Relaxed structures from a DFT study of the aqueous cleavage of the Sn-O bond of Sn(OH)3-OSn(OH)3 (a cluster model of SnO2) by HBr; 3 further explicit waters, its parts already together

They can include metastable forms and fragments. Learned potentials proposed many of the starting structures.

The reactants' complex (1 Br, 13 H, 10 O and 2 Sn atoms, singlet), relaxed in B3LYP-D4 in a continuum of water:
26
pbc="F F F"
O -0.685 1.613 -1.21
Sn 0.037 -0.361 -1.703
O -1.876 -1.095 -1.004
O 1.977 0.642 -2.077
O 0.63 -0.42 0.293
Sn -0.315 0.107 2.17
O -1.343 0.423 3.878
O -0.625 0.079 -3.534
O -0.569 1.922 1.308
Br 3.819 -0.117 0.491
O 1.43 -0.24 3.068
O -1.668 -1.254 1.531
O 0.834 -2.146 -2.144
H -1.555 1.837 -1.585
H -1.9 -1.224 0.018
H 2.66 0.497 -1.365
H -0.809 0.92 4.518
H 1.17 -2.585 -1.345
H -0.707 1.825 -0.201
H 1.62 -0.422 0.37
H 2.184 -0.243 2.444
H -2.147 -1.935 -1.415
H -1.225 2.467 1.774
H 1.921 1.606 -2.21
H -2.465 -1.266 2.088
H -0.395 -0.629 -4.157

The products' complex (1 Br, 13 H, 10 O and 2 Sn atoms, singlet), relaxed in B3LYP-D4 in a continuum of water:
26
pbc="F F F"
O -0.396 -0.14 -1.879
Sn -1.681 0.662 -0.292
O -2.2 2.315 -1.349
O -3.022 1.44 1.38
O -0.094 1.664 0.486
Sn 2.786 -0.698 0.478
O 2.018 0.622 1.733
O -1.185 -0.82 1.042
O 3.777 -2.286 1.168
Br 4.946 0.63 -0.148
O 1.055 -1.967 0.891
O 2.077 -0.714 -1.414
O -3.189 -0.527 -0.954
H 0.577 -0.362 -1.669
H -2.935 2.135 -1.956
H -2.722 1.204 2.276
H 1.214 1.029 1.297
H -3.8 -0.043 -1.531
H -0.775 -0.916 -2.326
H 0.091 2.481 -0.003
H 0.127 -1.495 0.926
H 0.964 -2.742 0.313
H 4.737 -2.153 1.096
H -3.144 2.405 1.385
H 2.65 -0.223 -2.027
H -1.875 -1.501 1.076

An intermediate (1 Br, 13 H, 10 O and 2 Sn atoms, singlet), relaxed in B3LYP-D4 in a continuum of water:
26
pbc="F F F"
O -2.456 0.974 1.617
Sn -1.688 0.42 -0.457
O -1.39 -1.401 0.449
O -0.718 0.016 -2.232
O 0.263 0.854 0.349
Sn 2.166 -0.093 0.363
O 1.624 -0.718 -1.665
O -1.942 2.412 -0.722
O 2.427 0.315 2.328
Br 3.253 2.046 -0.635
O 1.04 -1.893 0.854
O 3.756 -1.33 0.225
O -3.559 -0.159 -0.988
H -2.205 0.337 2.309
H -1.912 -2.103 0.031
H -1.226 -0.585 -2.8
H 1.731 -1.674 -1.802
H -4.025 0.569 -1.428
H -2.178 1.848 1.943
H 0.341 1.806 0.526
H 1.169 -2.173 1.775
H 0.015 -1.771 0.709
H 1.723 0.899 2.652
H 0.657 -0.467 -1.962
H 4.576 -0.836 0.064
H -1.443 2.706 -1.501

A reactant or product on its own (1 Br, 3 H, 3 O and 1 Sn atoms, singlet), relaxed in B3LYP-D4 in a continuum of water:
8
pbc="F F F"
O 0.557 -1.768 -0.641
Sn -0.135 -0.057 0.065
O 0.989 1.511 -0.387
O 0.031 -0.366 2.005
Br -2.506 0.326 -0.641
H 0.51 -1.805 -1.612
H 0.877 1.784 -1.315
H -0.323 0.375 2.526
